Relaxed surfaces of ScC6Nb5 (P-3m1)

Miller indices refer to the conventional cell with roughly a = 3.2 Å, c = 15.6 Å. A slab's termination, or an adsorbate's site, needn't be the most stable one. Unless it was free, the lattice is the bulk crystal's, which may come from another functional.

A (01-14) slab (30 C, 25 Nb and 5 Sc atoms), relaxed in r2SCAN:
60
Lattice="3.1817 0 0 0 19.1254 0 0 0 24.032" pbc="T T F"
C 1.591 1.723 7.428
Sc 0 0.006 7.482
C 1.591 4.843 7.496
C 1.591 7.99 7.519
C 1.591 11.123 7.493
C 1.591 14.294 7.48
C 1.591 17.403 7.541
Nb 0 3.22 7.616
Nb 0 6.408 7.672
Nb 0 9.571 7.678
Nb 0 12.713 7.668
Nb 0 15.863 7.669
C 0 3.259 9.67
C 0 6.393 9.736
C 0 15.892 9.746
Sc 1.591 1.57 9.774
Nb 1.591 4.825 9.81
Nb 1.591 7.96 9.827
C 0 9.563 9.761
Nb 1.591 11.178 9.786
C 0 12.721 9.779
Nb 1.591 14.266 9.769
Nb 1.591 17.544 9.759
C 0 19.028 9.764
Sc 0 3.176 12.016
C 1.591 4.839 11.981
Nb 0 6.408 11.983
Nb 0 9.564 12.05
C 1.591 11.143 12.022
Nb 0 12.739 12.016
C 1.591 14.334 12.01
Nb 0 15.913 11.982
C 1.591 17.477 11.977
Nb 0 19.07 12.049
C 1.591 1.513 12.051
C 1.591 8 12.055
Nb 1.591 1.526 14.222
Nb 1.591 14.299 14.246
Nb 1.591 17.517 14.205
Sc 1.591 4.782 14.258
C 0 6.449 14.268
Nb 1.591 7.933 14.273
C 0 9.585 14.286
Nb 1.591 11.211 14.263
C 0 12.756 14.253
C 0 15.914 14.271
C 0 19.084 14.296
C 0 3.092 14.362
Nb 0 3.132 16.416
Nb 0 9.614 16.363
Nb 0 12.764 16.364
Nb 0 15.906 16.354
Nb 0 19.069 16.36
C 1.591 1.508 16.536
C 1.591 8.074 16.491
C 1.591 14.354 16.539
C 1.591 17.487 16.513
C 1.591 4.629 16.604
Sc 0 6.345 16.55
C 1.591 11.183 16.552
